Relaxed structures from a DFT study of gaseous Hf(vinyl)(OMe)3; name: trimethoxo(vinyl)hafnium

They can include metastable forms and fragments. An ion may have rearranged or come apart. Learned potentials proposed many of the starting structures.

The neutral form of Hf(vinyl)(OMe)3 (5 C, 12 H, 1 Hf and 3 O atoms, singlet), relaxed in ωB97X-D3(BJ):
21
pbc="F F F"
Hf 0.085 0.115 0.129
C -2.166 -1.112 1.914
C -1.138 -0.246 1.964
H -2.807 -1.337 2.78
H -2.427 -1.653 0.993
H -0.972 0.236 2.941
C -1.209 -1.786 -2.265
O -0.706 -1.008 -1.222
H -1.544 -1.151 -3.104
H -0.439 -2.482 -2.644
H -2.071 -2.383 -1.919
C 3.231 -0.736 0.749
O 1.894 -0.385 0.555
H 3.887 0.146 0.649
H 3.551 -1.491 0.008
H 3.376 -1.161 1.757
C -0.11 3.329 -0.671
O -0.056 1.992 -0.278
H 0.894 3.789 -0.639
H -0.5 3.422 -1.7
H -0.773 3.902 0.001

The cation of Hf(vinyl)(OMe)3 (5 C, 12 H, 1 Hf and 3 O atoms, charge +1, doublet), relaxed in ωB97X-D3(BJ):
21
pbc="F F F"
Hf 0.018 0.142 0.117
C -2.035 -1.133 1.863
C -1.299 -0.073 2.165
H -1.968 -2.053 2.472
H -2.706 -1.174 0.992
H -0.79 0.301 3.063
C -1.228 -1.777 -2.258
O -0.808 -1.015 -1.141
H -1.48 -1.109 -3.096
H -0.427 -2.466 -2.566
H -2.12 -2.364 -1.988
C 3.115 -0.727 0.833
O 1.749 -0.398 0.65
H 3.739 0.167 0.688
H 3.413 -1.503 0.111
H 3.265 -1.11 1.854
C -0.084 3.315 -0.773
O -0.122 1.977 -0.312
H 0.949 3.693 -0.744
H -0.464 3.366 -1.805
H -0.716 3.942 -0.126

The anion of Hf(vinyl)(OMe)3 (5 C, 12 H, 1 Hf and 3 O atoms, charge -1, doublet), relaxed in ωB97X-D3(BJ):
21
pbc="F F F"
Hf 0.498 0.113 0.111
C -1.961 -1.876 0.884
C -0.893 -1.208 1.364
H -2.234 -1.821 -0.18
H -2.619 -2.506 1.507
H -0.723 -1.339 2.45
C -0.746 -0.949 -2.759
O -0.491 -0.329 -1.553
H 0.191 -1.238 -3.278
H -1.347 -1.873 -2.624
H -1.315 -0.285 -3.443
C 3.093 -0.184 2.152
O 1.904 0.075 1.505
H 3.871 -0.551 1.451
H 2.969 -0.956 2.941
H 3.493 0.727 2.644
C -0.761 2.857 -0.657
O 0.098 2.062 0.098
H -0.232 3.749 -1.049
H -1.185 2.309 -1.522
H -1.611 3.222 -0.043

The neutral form of Hf(vinyl)(OMe)2 (4 C, 9 H, 1 Hf and 2 O atoms, doublet), relaxed in ωB97X-D3(BJ):
16
pbc="F F F"
Hf 0.098 0.136 0.433
C -1.291 2.172 1.309
C -0.094 2.306 0.71
H -1.815 1.188 1.368
H -1.881 2.962 1.796
H 0.368 3.298 0.679
C -2.161 -1.197 -1.594
O -1.225 -0.701 -0.685
H -3.099 -0.615 -1.547
H -1.773 -1.14 -2.626
H -2.398 -2.252 -1.372
C 3.093 -1.254 0.3
O 1.874 -0.59 0.451
H 2.942 -2.274 -0.096
H 3.612 -1.333 1.271
H 3.75 -0.706 -0.398

The cation of Hf(vinyl)(OMe)2 (4 C, 9 H, 1 Hf and 2 O atoms, charge +1, singlet), relaxed in ωB97X-D3(BJ):
16
pbc="F F F"
Hf -0.247 0.016 0.607
C -0.881 2.195 1.633
C -0.354 2.137 0.402
H -1.072 1.269 2.261
H -1.2 3.072 2.21
H -0.186 3.048 -0.178
C -2.045 -1.423 -1.729
O -1.372 -0.799 -0.642
H -2.564 -0.656 -2.321
H -1.316 -1.951 -2.36
H -2.778 -2.14 -1.333
C 2.865 -0.974 0.276
O 1.535 -0.541 0.537
H 2.894 -1.525 -0.675
H 3.195 -1.631 1.093
H 3.526 -0.098 0.219

The anion of Hf(vinyl)(OMe)2 (4 C, 9 H, 1 Hf and 2 O atoms, charge -1, singlet), relaxed in ωB97X-D3(BJ):
16
pbc="F F F"
Hf 0.243 -0.033 -0.017
C -1.147 2.679 0.869
C 0.064 2.156 0.591
H -2.061 2.069 0.813
H -1.313 3.728 1.168
H 0.908 2.865 0.68
C -2.662 -1.508 -0.633
O -1.544 -0.755 -0.333
H -3.588 -0.908 -0.527
H -2.63 -1.888 -1.673
H -2.755 -2.383 0.042
C 3.326 -1.222 -0.2
O 2.124 -0.554 -0.064
H 3.471 -1.591 -1.235
H 3.383 -2.097 0.479
H 4.181 -0.558 0.04
